Relaxed structures from a DFT study of these cases:
- MoCl5 adsorbed on a full inhibitor layer of butyltrihydroxysilane (bound by Si(nBu)(OH)3 + H* → SiC4H11O2* + H2O; 2.8 per nm²) on amorphous SiO2 with 4.1 OH per nm²
- the reaction [C4H10O2Si]H* + MoCl5 → [C4H10O2Si]MoCl4* + HCl at a full inhibitor layer of butyltrihydroxysilane (bound by Si(nBu)(OH)3 + H* → SiC4H11O2* + H2O; 2.8 per nm²) on amorphous SiO2 with 4.1 OH per nm²
- the reaction O-H* + MoCl5 → O-MoCl4* + HCl at a full inhibitor layer of butyltrihydroxysilane (bound by Si(nBu)(OH)3 + H* → SiC4H11O2* + H2O; 2.8 per nm²) on amorphous SiO2 with 4.1 OH per nm²
- MoCl5 adsorbed on a full inhibitor layer of butyltrihydroxysilane (bound by Si(nBu)(OH)3 + H* → SiC4H11O2* + H2O; 2.8 per nm²), less one molecule per cell, on amorphous SiO2 with 4.1 OH per nm²
- the reaction [C4H10O2Si]H* + MoCl5 → [C4H10O2Si]MoCl4* + HCl at a full inhibitor layer of butyltrihydroxysilane (bound by Si(nBu)(OH)3 + H* → SiC4H11O2* + H2O; 2.8 per nm²), less one molecule per cell, on amorphous SiO2 with 4.1 OH per nm²
- the reaction O-H* + MoCl5 → O-MoCl4* + HCl at a full inhibitor layer of butyltrihydroxysilane (bound by Si(nBu)(OH)3 + H* → SiC4H11O2* + H2O; 2.8 per nm²), less one molecule per cell, on amorphous SiO2 with 4.1 OH per nm²

They can include metastable forms and reference structures, such as a clean host or a free molecule. Learned potentials proposed many of the starting structures, and made any amorphous part.

A slab (C16Cl5H52MoO68Si33, net moment 1 μB), relaxed in r2SCAN+rVV10 with the first 34 atoms held:
175
Lattice="12.0481 0 0 -0.1842 12.0409 0 0 0 30" pbc="T T F"
H 6.495 8.504 6
H 1.397 2.37 6.221
H 5.891 4.253 6.189
H 11.44 11.547 6.236
O 0.269 11.591 6.618
O 0.771 2.226 6.933
O 8.161 3.645 7.092
H 10.633 4.226 7.212
Si 6.606 3.958 7.436
Si 6.571 8.685 7.449
Si 0.771 0.764 7.654
O 7.192 10.182 7.744
H 2.94 4.14 7.884
Si 9.444 3.98 8.027
O 5.941 2.668 8.148
O 7.549 7.546 8.092
O 5.076 8.57 8.086
O 2.237 0.405 8.21
O 6.488 5.182 8.481
O 9.145 0.083 8.704
O 11.695 0.874 8.784
O 9.067 5.368 8.81
O 3.884 10.753 8.875
O 9.703 2.679 8.951
Si 7.654 6.183 8.968
Si 7.948 10.878 9.001
Si 3.326 0.06 9.346
Si 10.2 1.178 9.301
Si 4.285 9.267 9.312
O 8.806 9.659 9.647
O 2.968 8.441 9.835
O 6.863 11.426 10.101
O 5.329 9.28 10.562
O 2.308 11.819 10.685
Si 3.027 4.321 9.326
O 3.071 5.912 9.48
O 4.479 1.158 9.668
Si 5.367 2.516 9.672
O 4.378 3.737 9.989
O 1.792 3.657 10.135
O 7.293 6.485 10.507
Si 2.851 7.034 10.593
O 6.527 2.651 10.824
O 10.298 1.05 10.897
O 1.384 6.8 11.244
Si 9.235 9.464 11.193
O 10.734 9.978 11.394
O 11.717 3.239 11.471
Si 1.278 3.356 11.641
O 4.105 7.075 11.634
O 9.023 7.963 11.723
Si 7.137 11.453 11.73
O 9.062 3.16 11.787
Si 10.471 2.317 11.884
Si 7.659 7.109 11.943
Si 4.966 8.428 11.944
Si 7.6 2.439 12.022
Si 1.962 0.353 12.09
O 7.898 0.864 12.06
O 8.263 10.38 12.089
O 1.978 1.98 12.173
O 0.249 11.937 12.221
O 6.423 8.009 12.511
O 1.584 4.613 12.635
Si 1.064 6.161 12.708
Si 11.477 10.63 12.666
O 3.993 9.337 12.87
O 6.007 11.176 12.877
O 7.97 5.941 12.99
O 0.459 9.482 13.121
O 11.574 6.23 13.246
O 2.632 11.666 13.262
O 10.749 1.815 13.376
O 7.252 2.817 13.559
H 9.325 3.841 13.561
O 1.83 7.201 13.706
O 10.418 11.179 13.786
Si 3.295 10.334 13.932
Si 1.102 8.547 14.286
Si 10.394 0.643 14.433
O 9.403 4.282 14.418
Si 8.493 5.639 14.485
Si 5.888 11.382 14.501
O 8.842 0.905 14.811
O 4.976 4.316 14.85
Si 11.216 6.61 14.824
O 6.267 0.877 14.872
Si 7.529 1.887 14.894
O 2.261 9.511 14.878
O 4.407 10.931 14.922
H 4.026 4.193 15.017
O 9.605 6.725 14.992
H 2.534 0.923 15.174
O 4.947 6.92 15.166
O 11.861 8.088 15.157
O 7.243 5.523 15.481
O 6.853 10.433 15.468
O 1.894 1.519 15.571
O 11.394 0.719 15.665
Si 5.603 5.514 15.749
H 5.091 7.682 15.743
O 11.93 5.546 15.795
H 2.946 6.805 15.848
H 9.627 10.178 15.769
H 2.015 3.362 15.857
O 2.249 4.307 15.86
H 10.198 3.683 15.955
O 7.6 2.725 16.251
O 2.176 6.829 16.436
Si 0.693 0.974 16.565
Si 1.329 5.434 16.612
O 10.134 3.253 16.823
H 1.205 10.66 16.859
Cl 9.469 10.591 16.985
Cl 7.645 7.92 17.18
Mo 6.772 10.049 17.301
H 11.579 2.661 17.373
O 0.399 2.229 17.541
Si 8.631 3.13 17.482
H 7.935 5.26 17.53
Cl 4.705 9.181 17.531
C 0.95 11.499 17.516
C 5.205 5.369 17.56
Cl 6.058 0.106 17.732
H 3.992 3.584 17.679
H 4.317 5.994 17.722
H 11.314 7.353 17.719
H 5.702 3.263 17.818
H 0.038 11.198 18.047
H 3.028 11.865 18.016
C 4.921 3.967 18.116
O 8.159 4.542 18.131
H 5.989 5.845 18.158
H 9.112 0.963 18.43
C 1.001 5.2 18.414
C 2.071 11.736 18.536
H 0.229 4.441 18.557
H 1.916 4.774 18.843
H 10.546 6.232 18.828
C 11.292 7.034 18.767
C 8.765 1.913 18.853
H 1.372 7.254 19.019
H 2.321 9.656 19.018
H 2.074 0.632 19.074
C 0.61 6.481 19.167
H 7.776 1.71 19.275
H 9.866 8.559 19.36
H 10.672 2.711 19.537
H 11.556 9.049 19.52
Cl 7.557 10.16 19.457
C 4.807 3.979 19.637
C 10.864 8.21 19.63
C 2.195 10.605 19.551
H 10.168 11.671 19.702
H 3.358 2.384 19.832
H 5.029 1.835 19.911
H 4.106 4.767 19.938
C 9.714 2.393 19.964
H 4.296 10.907 19.998
H 11.801 0.551 20.12
H 5.779 4.261 20.057
H 1.252 10.521 20.102
C 4.352 2.643 20.205
H 0.594 6.266 20.242
H 9.278 3.277 20.436
C 10.85 0.176 20.508
C 3.344 10.819 20.527
H 10.844 7.936 20.689
C 9.993 1.326 21.023
H 3.203 11.741 21.097
H 3.427 9.994 21.237
H 4.307 2.66 21.295
H 10.88 11.493 21.296
H 9.042 0.941 21.409
H 10.503 1.797 21.869

A slab (C16Cl4H51MoO68Si33, net moment 1 μB), relaxed in r2SCAN+rVV10 with the first 34 atoms held:
173
Lattice="12.0481 0 0 -0.1842 12.0409 0 0 0 30" pbc="T T F"
H 6.495 8.504 6
H 1.397 2.37 6.221
H 5.891 4.253 6.189
H 11.44 11.547 6.236
O 0.269 11.591 6.618
O 0.771 2.226 6.933
O 8.161 3.645 7.092
H 10.633 4.226 7.212
Si 6.606 3.958 7.436
Si 6.571 8.685 7.449
Si 0.771 0.764 7.654
O 7.192 10.182 7.744
H 2.94 4.14 7.884
Si 9.444 3.98 8.027
O 5.941 2.668 8.148
O 7.549 7.546 8.092
O 5.076 8.57 8.086
O 2.237 0.405 8.21
O 6.488 5.182 8.481
O 9.145 0.083 8.704
O 11.695 0.874 8.784
O 9.067 5.368 8.81
O 3.884 10.753 8.875
O 9.703 2.679 8.951
Si 7.654 6.183 8.968
Si 7.948 10.878 9.001
Si 3.326 0.06 9.346
Si 10.2 1.178 9.301
Si 4.285 9.267 9.312
O 8.806 9.659 9.647
O 2.968 8.441 9.835
O 6.863 11.426 10.101
O 5.329 9.28 10.562
O 2.308 11.819 10.685
Si 3.025 4.314 9.331
O 3.063 5.905 9.488
O 4.481 1.156 9.668
Si 5.372 2.511 9.678
O 4.38 3.733 9.992
O 1.789 3.645 10.142
O 7.279 6.485 10.502
Si 2.843 7.034 10.594
O 6.524 2.627 10.847
O 10.309 1.063 10.897
O 1.377 6.802 11.247
Si 9.219 9.456 11.198
O 10.719 9.969 11.389
O 11.711 3.237 11.506
O 4.096 7.075 11.637
Si 1.274 3.352 11.65
O 9.016 7.95 11.718
Si 7.141 11.462 11.718
O 9.056 3.156 11.847
Si 10.47 2.304 11.918
Si 7.646 7.107 11.938
Si 4.96 8.427 11.94
O 7.962 0.848 12.035
Si 7.6 2.409 12.048
Si 1.963 0.349 12.091
O 8.216 10.344 12.096
O 1.978 1.975 12.184
O 0.255 11.923 12.207
O 6.414 8.01 12.513
O 1.589 4.614 12.636
Si 1.061 6.158 12.711
Si 11.48 10.615 12.653
O 5.966 11.287 12.84
O 3.999 9.353 12.86
O 7.942 5.935 12.983
O 0.479 9.471 13.089
O 11.57 6.225 13.248
O 2.636 11.675 13.277
O 10.75 1.784 13.405
O 7.204 2.709 13.593
H 9.281 3.873 13.576
O 1.832 7.193 13.711
O 10.424 11.158 13.758
Si 3.295 10.33 13.935
Si 1.101 8.547 14.273
Si 10.406 0.587 14.45
O 9.316 4.287 14.451
Si 8.461 5.676 14.488
Si 5.882 11.376 14.466
O 8.853 0.853 14.826
O 4.968 4.394 14.805
Si 11.198 6.632 14.818
Si 7.556 1.834 14.948
O 2.261 9.506 14.874
O 4.426 10.905 14.925
H 2.432 0.896 15.028
H 4.02 4.24 14.954
O 9.585 6.756 14.97
O 6.313 0.79 15.066
O 4.885 7 15.143
O 11.864 8.094 15.144
O 6.929 10.309 15.226
O 7.2 5.65 15.488
O 1.908 1.482 15.58
O 11.408 0.665 15.681
Si 5.549 5.604 15.718
H 1.986 3.359 15.844
O 2.202 4.307 15.837
O 11.883 5.558 15.804
H 4.957 7.749 15.758
H 2.89 6.815 15.853
H 10.334 3.737 15.969
O 7.658 2.7 16.286
O 2.139 6.819 16.464
Si 0.714 0.909 16.569
Si 1.288 5.426 16.613
O 10.227 3.234 16.79
H 1.149 10.57 16.841
Mo 7.256 9.892 16.967
Cl 9.466 10.518 17.006
H 7.843 5.23 17.267
H 11.642 2.605 17.393
Cl 5.077 9.145 17.414
Si 8.724 3.201 17.452
C 5.18 5.419 17.531
C 0.978 11.426 17.5
O 0.444 2.146 17.576
H 5.738 3.316 17.65
H 4.018 3.601 17.632
Cl 7.967 7.87 17.649
H 4.28 6.011 17.735
H 11.55 7.563 17.794
O 8.257 4.678 17.942
H 3.099 11.725 17.853
C 4.962 3.984 18.033
H 5.969 5.899 18.12
H 0.091 11.172 18.095
C 0.951 5.141 18.406
C 2.176 11.627 18.439
H 9.216 1.123 18.55
H 0.124 4.436 18.505
Cl 6.831 11.465 18.501
H 10.599 6.392 18.696
H 1.827 4.629 18.821
C 11.411 7.124 18.789
C 8.876 2.099 18.912
H 2.442 9.546 18.904
H 2.245 0.528 18.986
C 0.64 6.406 19.221
H 1.482 7.105 19.169
H 7.892 1.939 19.363
H 10.102 8.732 19.45
C 2.33 10.493 19.445
H 10.802 2.906 19.511
H 5.329 1.766 19.641
C 4.946 3.9 19.554
H 3.626 2.193 19.747
C 11.012 8.221 19.766
H 4.439 10.774 19.846
H 5.922 4.228 19.932
H 11.801 8.972 19.851
H 10.128 11.849 19.898
C 9.847 2.637 19.974
H 4.211 4.611 19.951
H 1.401 10.411 20.02
H 11.823 0.692 20.118
C 4.629 2.499 20.055
H 0.54 6.123 20.275
H 9.438 3.558 20.4
C 3.499 10.701 20.396
C 10.893 0.398 20.612
H 10.838 7.81 20.764
H 3.377 11.625 20.967
C 10.13 1.629 21.09
H 4.681 2.432 21.143
H 3.591 9.877 21.106
H 10.961 11.781 21.445
H 9.185 1.327 21.554
H 10.712 2.13 21.871

A slab (C16H52O68Si33), relaxed in r2SCAN+rVV10 with the first 34 atoms held:
169
Lattice="12.0481 0 0 -0.1842 12.0409 0 0 0 30" pbc="T T F"
H 6.495 8.504 6
H 1.397 2.37 6.221
H 5.891 4.253 6.189
H 11.44 11.547 6.235
O 0.269 11.591 6.618
O 0.771 2.226 6.933
O 8.161 3.645 7.092
H 10.633 4.226 7.212
Si 6.606 3.958 7.436
Si 6.571 8.685 7.449
Si 0.771 0.764 7.654
O 7.192 10.182 7.744
H 2.94 4.14 7.884
Si 9.444 3.98 8.027
O 5.941 2.668 8.148
O 7.549 7.546 8.092
O 5.076 8.57 8.086
O 2.237 0.405 8.21
O 6.488 5.182 8.481
O 9.145 0.083 8.704
O 11.695 0.874 8.784
O 9.067 5.368 8.81
O 3.884 10.753 8.875
O 9.703 2.679 8.951
Si 7.654 6.183 8.968
Si 7.948 10.878 9.001
Si 3.326 0.06 9.346
Si 10.2 1.178 9.301
Si 4.285 9.267 9.312
O 8.806 9.659 9.647
O 2.968 8.441 9.835
O 6.863 11.426 10.101
O 5.329 9.28 10.562
O 2.308 11.819 10.685
Si 3.003 4.305 9.337
O 3.019 5.9 9.492
O 4.48 1.16 9.66
Si 5.363 2.518 9.67
O 4.371 3.741 9.988
O 1.78 3.635 10.162
O 7.323 6.471 10.519
Si 2.842 7.032 10.598
O 6.539 2.652 10.804
O 10.326 1.07 10.9
Si 9.214 9.5 11.208
O 1.406 6.816 11.319
O 10.7 10.045 11.417
O 11.74 3.223 11.584
O 4.133 7.043 11.615
Si 1.309 3.324 11.688
O 9.034 7.992 11.73
Si 7.097 11.485 11.707
Si 10.476 2.297 11.943
O 9.064 3.154 11.858
Si 4.986 8.418 11.925
O 7.941 0.864 12.022
Si 7.592 2.429 12.018
Si 7.703 7.095 11.953
Si 2.019 0.324 12.134
O 8.182 10.367 12.103
O 2.029 1.953 12.185
O 0.309 11.9 12.317
O 6.42 7.948 12.519
O 1.664 4.597 12.658
Si 11.464 10.628 12.715
O 5.859 11.313 12.729
Si 1.124 6.132 12.775
O 3.992 9.257 12.874
O 8.087 5.96 13.012
O 0.383 9.411 13.155
O 2.746 11.621 13.248
H 4.737 5.956 13.289
O 10.705 1.759 13.432
O 11.652 6.165 13.358
O 7.115 2.759 13.533
H 9.317 3.766 13.677
O 1.887 7.181 13.782
O 10.377 11.164 13.808
O 5.069 5.35 13.958
Si 3.354 10.295 13.953
Si 1.109 8.54 14.313
Si 5.93 11.298 14.389
Si 10.271 0.599 14.476
O 9.356 4.225 14.527
Si 8.566 5.653 14.525
H 7.967 10.36 14.486
O 8.698 0.872 14.739
O 6.16 0.77 14.931
Si 7.38 1.819 14.863
Si 11.306 6.561 14.934
O 2.265 9.514 14.875
O 7.106 10.324 14.913
O 4.539 10.715 14.943
O 9.697 6.685 15.077
O 1.189 1.89 15.34
O -0.099 8.033 15.258
Si 5.642 5.82 15.402
H 5.997 8.225 15.414
O 7.29 5.673 15.497
H 4.294 7.905 15.532
H 1.651 2.724 15.55
O 11.035 0.662 15.865
O -0.05 5.499 15.928
H 2.79 6.848 15.928
C 5.269 7.564 15.897
O 7.396 2.7 16.189
H 9.825 3.785 16.25
O 2.227 4.238 16.255
H 3.196 4.314 16.359
O 5.004 4.73 16.451
H 1.396 11.134 16.523
H 3.723 0.51 16.572
Si 0.377 1.201 16.573
O 2.197 6.843 16.685
Si 1.321 5.465 16.863
O 9.675 3.602 17.194
H 5.579 4.472 17.19
H 3.034 1.94 17.31
C 1.053 11.791 17.33
C 5.334 7.745 17.422
H 7.63 0.166 17.505
C 3.468 0.96 17.537
H 4.03 9.445 17.482
H 5.735 9.861 17.491
H 11.205 2.756 17.633
Si 8.149 3.129 17.579
H 9.36 0.338 17.735
H 5.44 1.796 17.815
O -0.032 2.232 17.764
H 6.34 7.481 17.779
H 7.571 5.257 17.89
H 4.642 7.044 17.9
C 5.001 9.155 17.897
H 0.301 11.216 17.884
C 2.423 0.099 18.239
O 7.289 4.39 18.198
H 0.725 8.115 18.192
C 8.398 0.378 18.258
C 4.735 1.157 18.352
H 5.235 0.204 18.543
H 10.989 6.373 18.473
C 0.83 5.321 18.631
H 2.711 11.216 18.594
C 8.183 1.784 18.831
H 0.429 4.315 18.775
H 8.307 10.354 18.821
H 2.062 0.626 19.13
C 11.877 6.379 19.119
H 10.582 8.895 19.106
H 1.745 5.369 19.235
C 0.401 7.792 19.186
H 4.522 1.623 19.318
C 8.175 11.321 19.319
H 7.254 1.82 19.41
C 4.965 9.239 19.417
H 8.986 2.035 19.534
H 1.306 7.775 19.804
H 4.201 8.57 19.822
C 11.459 8.798 19.752
H 5.926 8.947 19.85
H 4.739 10.249 19.763
H 7.179 11.297 19.776
H -0.14 9.787 19.85
H 10.224 11.621 19.961
H 11.521 6.099 20.117
C 9.233 11.488 20.402
H 11.108 8.495 20.742
H 9.215 0.317 21.03
H 9.274 10.615 21.055

A slab (C16H52O68Si33), relaxed in r2SCAN+rVV10 with the first 34 atoms held:
169
Lattice="12.0481 0 0 -0.1842 12.0409 0 0 0 30" pbc="T T F"
H 6.495 8.504 6
H 1.397 2.37 6.221
H 5.891 4.253 6.189
H 11.44 11.547 6.235
O 0.269 11.591 6.618
O 0.771 2.226 6.933
O 8.161 3.645 7.092
H 10.633 4.226 7.212
Si 6.606 3.958 7.436
Si 6.571 8.685 7.449
Si 0.771 0.764 7.654
O 7.192 10.182 7.744
H 2.94 4.14 7.884
Si 9.444 3.98 8.027
O 5.941 2.668 8.148
O 7.549 7.546 8.092
O 5.076 8.57 8.086
O 2.237 0.405 8.21
O 6.488 5.182 8.481
O 9.145 0.083 8.704
O 11.695 0.874 8.784
O 9.067 5.368 8.81
O 3.884 10.753 8.875
O 9.703 2.679 8.951
Si 7.654 6.183 8.968
Si 7.948 10.878 9.001
Si 3.326 0.06 9.346
Si 10.2 1.178 9.301
Si 4.285 9.267 9.312
O 8.806 9.659 9.647
O 2.968 8.441 9.835
O 6.863 11.426 10.101
O 5.329 9.28 10.562
O 2.308 11.819 10.685
Si 3.009 4.309 9.335
O 3.029 5.904 9.488
O 4.48 1.16 9.661
Si 5.364 2.518 9.67
O 4.374 3.742 9.988
O 1.784 3.641 10.158
O 7.321 6.469 10.52
Si 2.835 7.033 10.596
O 6.541 2.652 10.804
O 10.324 1.072 10.9
Si 9.211 9.496 11.209
O 1.391 6.804 11.3
O 10.698 10.039 11.422
O 11.739 3.233 11.564
O 4.115 7.05 11.623
Si 1.308 3.329 11.681
O 9.026 7.989 11.735
Si 7.099 11.487 11.705
Si 10.479 2.307 11.934
O 9.066 3.16 11.856
Si 4.978 8.418 11.927
O 7.94 0.866 12.03
Si 7.596 2.434 12.018
Si 7.69 7.095 11.957
Si 2.018 0.329 12.13
O 8.186 10.371 12.105
O 2.027 1.957 12.18
O 0.307 11.907 12.306
O 6.417 7.961 12.517
O 1.656 4.599 12.658
Si 11.474 10.629 12.71
O 5.859 11.309 12.725
Si 1.113 6.134 12.764
O 3.993 9.269 12.877
O 8.067 5.964 13.024
O 0.407 9.42 13.137
O 2.737 11.63 13.254
O 10.729 1.775 13.423
H 4.568 5.937 13.427
O 11.643 6.163 13.36
O 7.129 2.766 13.536
H 9.333 3.8 13.715
O 1.883 7.182 13.757
O 10.399 11.173 13.814
O 5.145 5.39 13.966
Si 3.353 10.303 13.956
Si 1.127 8.539 14.295
H 7.939 10.291 14.421
Si 5.935 11.294 14.382
Si 10.31 0.616 14.471
Si 8.539 5.685 14.543
O 9.338 4.259 14.565
O 8.741 0.899 14.75
O 6.191 0.763 14.923
Si 7.402 1.82 14.857
Si 11.28 6.595 14.92
O 2.265 9.522 14.88
O 7.109 10.317 14.907
O 4.536 10.736 14.946
O 9.673 6.737 15.056
O -0.102 8.06 15.237
O 1.209 2.045 15.328
Si 5.626 5.844 15.45
H 5.783 8.273 15.399
O 7.279 5.71 15.539
H 1.656 2.882 15.555
H 4.119 7.736 15.638
O 11.114 0.69 15.843
C 5.156 7.558 15.94
O 11.94 5.555 15.962
O 7.396 2.695 16.19
H 9.811 3.816 16.269
O 2.222 4.418 16.305
H 3.19 4.503 16.432
Si 0.436 1.288 16.546
O 4.996 4.743 16.5
H 1.676 11.345 16.481
O 2.071 6.973 16.737
H 4.041 0.622 16.897
Si 1.24 5.563 16.923
H 8.628 0.173 17.118
O 9.682 3.583 17.206
H 5.574 4.421 17.208
H 3.123 2.063 17.27
H 1.796 7.717 17.278
C 1.206 11.922 17.284
H 5.52 9.929 17.418
C 5.281 7.789 17.452
H 3.859 9.401 17.545
H 11.217 2.772 17.628
Si 8.174 3.046 17.585
H 6.996 0.171 17.747
C 3.558 1.163 17.718
O -0.002 2.278 17.762
H 6.317 7.608 17.775
H 0.475 11.252 17.753
C 4.875 9.189 17.904
C 8.048 0.238 18.043
H 7.568 5.138 18.014
H 4.66 7.057 17.981
H 10.18 10.711 18.046
C 2.449 0.302 18.313
H 5.379 2.19 18.3
O 7.306 4.254 18.293
H 7.794 10.178 18.461
H 11.799 7.354 18.553
C 8.286 1.595 18.725
H 11.895 4.669 18.677
C 0.678 5.376 18.677
C 4.595 1.577 18.751
H 2.714 11.45 18.765
C 8.233 11.075 18.909
C 9.739 10.875 19.034
H 1.964 0.85 19.128
H 5.077 0.706 19.203
H 9.288 1.627 19.168
H 2.253 7.538 19.243
H 1.463 4.913 19.285
C 0.248 6.719 19.301
C 4.945 9.343 19.417
H 0.688 9.497 19.497
H 10.237 11.744 19.472
H 7.582 1.723 19.554
H 4.141 2.159 19.557
H 9.977 10.01 19.657
H 4.676 10.352 19.736
H 5.953 9.138 19.784
C 1.402 7.494 19.934
H 4.267 8.644 19.915
H 7.779 11.183 19.9
H 11.538 6.542 20.071
C 1.011 8.903 20.357
H 1.768 6.929 20.798
H 1.843 9.428 20.828
H 0.181 8.882 21.068

A slab (C16Cl5H52MoO68Si33, net moment 1 μB), relaxed in r2SCAN+rVV10 with the first 34 atoms held:
175
Lattice="12.0481 0 0 -0.1842 12.0409 0 0 0 30" pbc="T T F"
H 6.495 8.504 6
H 1.397 2.37 6.221
H 5.891 4.253 6.189
H 11.44 11.547 6.236
O 0.269 11.591 6.618
O 0.771 2.226 6.933
O 8.161 3.645 7.092
H 10.633 4.226 7.212
Si 6.606 3.958 7.436
Si 6.571 8.685 7.449
Si 0.771 0.764 7.654
O 7.192 10.182 7.744
H 2.94 4.14 7.884
Si 9.444 3.98 8.027
O 5.941 2.668 8.148
O 7.549 7.546 8.092
O 5.076 8.57 8.086
O 2.237 0.405 8.21
O 6.488 5.182 8.481
O 9.145 0.083 8.704
O 11.695 0.874 8.784
O 9.067 5.368 8.81
O 3.884 10.753 8.875
O 9.703 2.679 8.951
Si 7.654 6.183 8.968
Si 7.948 10.878 9.001
Si 3.326 0.06 9.346
Si 10.2 1.178 9.301
Si 4.285 9.267 9.312
O 8.806 9.659 9.647
O 2.968 8.441 9.835
O 6.863 11.426 10.101
O 5.329 9.28 10.562
O 2.308 11.819 10.685
Si 3.009 4.305 9.333
O 3.04 5.901 9.481
O 4.482 1.158 9.659
Si 5.365 2.515 9.671
O 4.371 3.736 9.991
O 1.777 3.644 10.15
O 7.321 6.466 10.521
Si 2.843 7.029 10.589
O 6.539 2.645 10.811
O 10.323 1.072 10.901
Si 9.203 9.499 11.212
O 1.396 6.801 11.284
O 10.687 10.049 11.423
O 11.742 3.223 11.581
O 4.122 7.044 11.619
Si 1.311 3.325 11.676
O 9.029 7.987 11.732
Si 7.093 11.482 11.711
O 9.065 3.16 11.849
Si 10.476 2.3 11.941
Si 4.978 8.418 11.925
O 7.944 0.86 12.041
Si 7.6 2.426 12.02
Si 7.694 7.096 11.954
Si 2.006 0.33 12.126
O 8.168 10.36 12.099
O 2.034 1.957 12.169
O 0.291 11.917 12.297
O 6.409 7.942 12.52
O 1.672 4.597 12.645
Si 1.121 6.127 12.743
Si 11.457 10.641 12.712
O 5.845 11.331 12.728
O 3.988 9.267 12.868
O 8.07 5.961 13.02
O 0.383 9.428 13.147
O 2.715 11.622 13.245
O 11.646 6.139 13.328
O 10.686 1.78 13.44
H 4.747 5.941 13.358
O 7.148 2.768 13.544
H 9.333 3.785 13.686
O 1.876 7.187 13.74
O 10.388 11.183 13.818
Si 3.337 10.302 13.943
O 5.061 5.357 14.053
Si 1.105 8.54 14.294
Si 5.91 11.319 14.388
Si 10.3 0.613 14.495
O 9.347 4.239 14.539
Si 8.539 5.658 14.535
O 8.723 0.874 14.802
O 6.17 0.79 14.93
Si 7.397 1.823 14.868
Si 11.318 6.537 14.903
O 2.262 9.504 14.866
O 7.052 10.323 14.924
O 4.511 10.752 14.928
H 7.977 10.572 14.977
O 9.701 6.691 15.058
O 1.238 1.894 15.245
O -0.108 8.014 15.223
H 1.689 2.737 15.445
H 4.333 7.979 15.446
H 6.047 8.295 15.429
O 7.291 5.7 15.53
Si 5.646 5.894 15.474
H 2.779 6.803 15.788
O 11.097 0.682 15.868
O -0.057 5.478 15.905
C 5.283 7.66 15.888
O 7.406 2.707 16.21
H 9.878 3.762 16.183
O 2.231 4.237 16.2
H 9.393 8.147 16.174
H 3.199 4.334 16.297
Si 0.476 1.216 16.521
O 4.965 4.842 16.539
H 1.651 11.23 16.491
O 2.205 6.84 16.559
H 3.972 0.639 16.748
Si 1.338 5.469 16.818
Cl 9.273 9.127 17.014
O 9.78 3.476 17.111
H 3.084 2.056 17.268
H 3.98 9.634 17.349
C 1.212 11.847 17.282
C 5.243 7.898 17.405
Si 8.308 2.937 17.536
H 5.141 4.967 17.483
H 5.692 10.005 17.456
H 8.857 11.928 17.541
H 7.293 0.078 17.582
C 3.555 1.137 17.63
H 11.348 2.776 17.595
O 0.12 2.267 17.71
H 6.208 7.613 17.844
C 4.917 9.325 17.827
H 0.486 11.205 17.795
H 4.494 7.239 17.852
H 5.396 2.172 18.097
C 8.199 0.134 18.195
C 2.494 0.243 18.266
O 7.54 4.221 18.346
H 11.497 7.041 18.457
H 1.733 8.1 18.5
C 4.678 1.509 18.589
C 0.883 5.404 18.598
C 8.371 1.554 18.744
H 0.215 4.55 18.734
H 2.794 11.394 18.683
H 5.217 0.622 18.933
H 7.674 10.175 18.895
H 2.036 0.773 19.107
C 0.23 6.688 19.143
H 1.782 5.168 19.182
H 9.322 1.646 19.278
C 4.788 9.429 19.341
H 11.778 9.391 19.318
C 7.923 11.148 19.325
C 1.21 7.824 19.419
H 7.589 1.737 19.492
H 4.295 2.03 19.471
H 10.066 10.88 19.488
H 3.952 8.824 19.698
H 4.622 10.456 19.669
Cl 5.154 5.346 19.805
H 5.69 9.064 19.838
Mo 7.453 4.901 20.005
C 0.512 9.046 19.998
H 7.085 11.414 19.979
H 11.757 6.446 20.074
H 1.977 7.464 20.114
C 9.204 11.036 20.141
Cl 7.863 7.098 20.249
H 1.207 9.873 20.155
Cl 9.684 4.457 20.426
H 9.394 11.934 20.731
H 9.158 10.194 20.834
H 0.037 8.819 20.955
Cl 6.935 3.659 21.815
